Relaxed structures from a DFT study of the aqueous equilibrium [Ru(H2O)6]³⁺ + C5H7NO4²⁻ ⇌ [Ru(C5H8NO4)(OH)(H2O)3]⁺ + 2 H2O; ligand, in any protonation state: L-glutamate

They can include metastable forms and fragments. Learned potentials proposed many of the starting structures.

A dissolved species (5 C, 13 H, 1 N, 7 O and 1 Ru atoms, charge +1, doublet), relaxed in B3LYP-D4 in a continuum of water:
27
pbc="F F F"
Ru -0.899 0.34 0.722
N 0.026 -1.417 0.13
C 1.49 -1.167 0.063
C 1.929 -0.791 -1.369
C 0.917 -0.013 -2.229
C 0.544 1.376 -1.751
O -0.332 1.502 -0.783
O 1.016 2.383 -2.282
C 1.858 -0.107 1.108
O 0.874 0.621 1.575
O 3.019 0.047 1.469
H -0.162 -2.14 0.833
H -0.318 -1.811 -0.752
H 2.032 -2.079 0.351
H 2.881 -0.243 -1.31
H 2.138 -1.729 -1.903
H -0.012 -0.591 -2.352
H 1.357 0.098 -3.229
O -1.597 -0.662 2.414
O -2.762 -0.019 -0.158
O -1.791 2.159 1.45
H -1.542 2.385 2.363
H -0.987 -1.246 2.899
H -3.362 0.745 -0.221
H -2.043 -0.11 3.08
H -2.762 -0.45 -1.03
H -1.51 2.919 0.911

A dissolved species (5 C, 15 H, 1 N, 8 O and 1 Ru atoms, charge +1, doublet), relaxed in B3LYP-D4 in a continuum of water:
30
pbc="F F F"
Ru 0.278 0.881 -1.546
N -0.282 1.239 0.405
C 0.674 0.609 1.363
C -0.017 -0.023 2.576
C -1.06 -1.121 2.282
C -0.491 -2.359 1.642
O 0.031 -3.219 2.508
O -0.486 -2.577 0.436
C 1.647 -0.326 0.633
O 1.672 -0.253 -0.666
O 2.399 -1.064 1.269
H -1.23 0.88 0.552
H -0.333 2.244 0.591
H 1.323 1.414 1.742
H 0.762 -0.414 3.246
H -0.534 0.779 3.123
H -1.857 -0.748 1.623
H -1.522 -1.409 3.236
O -0.924 -0.9 -1.609
O 1.35 2.49 -1.463
O 0.921 0.478 -3.571
O -1.339 1.877 -2.471
H 1.603 2.78 -2.355
H -1.867 -0.749 -1.786
H 0.707 -0.423 -3.866
H -1.659 2.682 -2.028
H 1.88 0.569 -3.702
H -0.868 -1.473 -0.798
H 0.412 -3.983 2.034
H -1.191 2.119 -3.402

A dissolved species (5 C, 17 H, 1 N, 9 O and 1 Ru atoms, charge +1, doublet), relaxed in B3LYP-D4 in a continuum of water:
33
pbc="F F F"
Ru -0.968 -1.664 0.342
N -0.103 2.621 -0.819
C 1.205 2.065 -1.285
C 2.247 2.056 -0.164
C 1.794 1.591 1.232
C 1.156 0.219 1.298
O 0.088 0.082 0.591
O 1.648 -0.679 2.015
C 0.921 0.721 -1.993
O 1.823 -0.14 -2.024
O -0.221 0.62 -2.538
H -0.763 2.691 -1.604
H -0.52 1.98 -0.124
H 1.559 2.743 -2.078
H 2.636 3.079 -0.052
H 3.085 1.436 -0.514
H 2.663 1.604 1.903
H 1.061 2.304 1.647
O 0.026 -2.644 1.887
O -2.139 -3.429 0.095
O -1.993 -0.636 -1.131
O 0.296 -2.39 -0.905
O -2.389 -0.953 1.767
H 0.001 3.553 -0.397
H -0.519 -2.793 2.677
H 0.748 -1.972 2.123
H -1.602 -4.188 -0.193
H -2.839 -3.346 -0.575
H -1.354 -0.137 -1.736
H -2.538 -1.203 -1.702
H 0.857 -1.69 -1.298
H -3.2 -1.477 1.877
H -2.668 -0.026 1.678

A dissolved species (5 C, 13 H, 1 N, 7 O and 1 Ru atoms, charge +1, doublet), relaxed in B3LYP-D4 in a continuum of water:
27
pbc="F F F"
Ru -0.896 -0.925 0.37
N -0.496 0.935 1.153
C -0.393 1.92 0.041
C 1.051 2.099 -0.463
C 1.642 1.029 -1.402
C 1.94 -0.309 -0.794
O 1.111 -1.066 -0.27
O 3.197 -0.681 -0.879
C -1.291 1.467 -1.112
O -1.512 0.183 -1.184
O -1.709 2.263 -1.949
H -1.271 1.199 1.771
H 0.349 0.972 1.733
H -0.743 2.899 0.394
H 1.706 2.24 0.412
H 1.073 3.042 -1.026
H 0.96 0.838 -2.248
H 2.575 1.419 -1.825
O -1.352 -2.794 -0.61
O -2.628 -0.846 1.211
O -0.194 -2.16 1.979
H -2.263 -2.852 -0.945
H -0.638 -1.964 2.822
H -3.058 -1.717 1.185
H 3.32 -1.571 -0.488
H 0.757 -2.052 2.157
H -1.24 -3.568 -0.032

A dissolved species with 12 outer waters (5 C, 39 H, 1 N, 20 O and 1 Ru atoms, charge +1, doublet), relaxed in B3LYP-D4 in a continuum of water:
66
pbc="F F F"
Ru -0.504 1.317 -0.322
N -0.927 1.525 1.695
C 0.022 0.74 2.536
C -0.669 -0.066 3.645
C -1.682 -1.138 3.194
C -1.068 -2.259 2.394
O -0.399 -3.137 3.09
O -1.177 -2.322 1.161
C 0.96 -0.104 1.67
O 0.875 0.033 0.382
O 1.772 -0.862 2.206
H -1.898 1.238 1.862
H -0.881 2.509 1.971
H 0.691 1.46 3.031
H 0.113 -0.527 4.264
H -1.204 0.648 4.288
H -2.488 -0.695 2.595
H -2.131 -1.573 4.099
O -1.869 -0.304 -0.439
O 0.704 2.85 -0.138
O -0.001 1.035 -2.412
O -2.042 2.587 -0.958
H 1.153 3.071 -0.983
H -1.876 -0.708 -1.348
H -0.48 0.237 -2.757
H -1.973 3.436 -0.446
H 0.963 0.883 -2.6
H -1.664 -1.043 0.199
H 0.148 -3.794 2.504
H -1.94 2.846 -1.916
O -1.185 4.693 0.503
H -1.094 5.539 0.04
H -0.348 4.194 0.315
O -1.439 -1.166 -2.927
H -0.81 -1.946 -2.88
H -2.051 -1.327 -3.66
O 2.64 0.621 -2.872
H 2.845 0.377 -3.787
H 2.716 -0.214 -2.346
O 2.822 2.564 1.517
H 3.118 3.467 1.702
H 2.024 2.675 0.936
O 0.353 -3.095 -2.614
H -0.012 -3.662 -1.895
H 1.071 -2.577 -2.174
O -4.036 0.852 1.018
H -3.411 0.424 0.399
H -4.186 1.728 0.631
O 2.34 3.384 -2.364
H 1.891 3.698 -3.163
H 2.557 2.447 -2.555
O 3.056 -2.945 0.992
H 2.671 -2.151 1.44
H 3.943 -3.056 1.366
O 2.264 -1.574 -1.32
H 2.78 -2.14 -0.709
H 1.733 -1.014 -0.703
O 1.073 -4.723 1.713
H 1.843 -4.161 1.447
H 0.562 -4.859 0.884
O -1.46 3.067 -3.528
H -0.759 2.399 -3.357
H -0.992 3.908 -3.643
O -0.658 -4.495 -0.442
H -1.432 -5.069 -0.551
H -0.956 -3.744 0.123

A dissolved species with 12 outer waters (5 C, 37 H, 1 N, 19 O and 1 Ru atoms, charge +1, doublet), relaxed in B3LYP-D4 in a continuum of water:
63
pbc="F F F"
Ru 0.107 -0.178 0.815
N 0.752 -1.982 0.01
C 2.237 -2.016 0.068
C 2.869 -1.568 -1.269
C 2.113 -0.493 -2.073
C 1.937 0.853 -1.405
O 0.957 1.018 -0.555
O 2.677 1.805 -1.681
C 2.725 -1.174 1.25
O 1.884 -0.313 1.755
O 3.871 -1.299 1.68
H 0.363 -2.747 0.573
H 0.426 -2.162 -0.944
H 2.574 -3.043 0.266
H 3.901 -1.243 -1.074
H 2.932 -2.455 -1.915
H 1.117 -0.858 -2.362
H 2.677 -0.325 -2.999
O -0.836 -1.158 2.364
O -1.678 -0.214 -0.205
O -0.373 1.612 1.894
H -1.282 1.566 2.262
H -1.045 -2.13 2.216
H -2.304 0.549 -0.063
H -1.668 -0.685 2.599
H -1.575 -0.329 -1.219
H -0.24 2.509 1.494
O -1.065 2.916 -1.213
H -0.416 2.193 -1.079
H -0.737 3.604 -0.592
O 5.61 -3.208 0.611
H 4.991 -2.549 0.996
H 5.93 -3.717 1.37
O -3.233 1.92 0.11
H -4.009 1.914 -0.471
H -2.527 2.417 -0.382
O 3.044 2.056 2.652
H 2.457 2.435 3.325
H 2.622 1.203 2.406
O 0.148 4.104 0.906
H 0.02 4.867 1.488
H 1.129 4.042 0.728
O -2.04 2.009 -3.65
H -2.976 2.235 -3.759
H -1.753 2.492 -2.843
O -3.328 -2.595 -2.831
H -4.233 -2.389 -3.113
H -3.374 -2.661 -1.849
O -1.493 -0.54 -2.738
H -1.77 0.314 -3.148
H -2.202 -1.2 -2.921
O 2.749 3.674 0.414
H 2.716 3.058 -0.352
H 2.919 3.094 1.194
O -3.161 -2.578 -0.04
H -2.698 -1.71 0.004
H -4.016 -2.433 0.395
O -2.853 0.735 2.659
H -3.257 1.13 1.859
H -3.404 1.009 3.407
O -1.279 -3.633 1.644
H -1.58 -4.3 2.28
H -2.048 -3.446 1.051
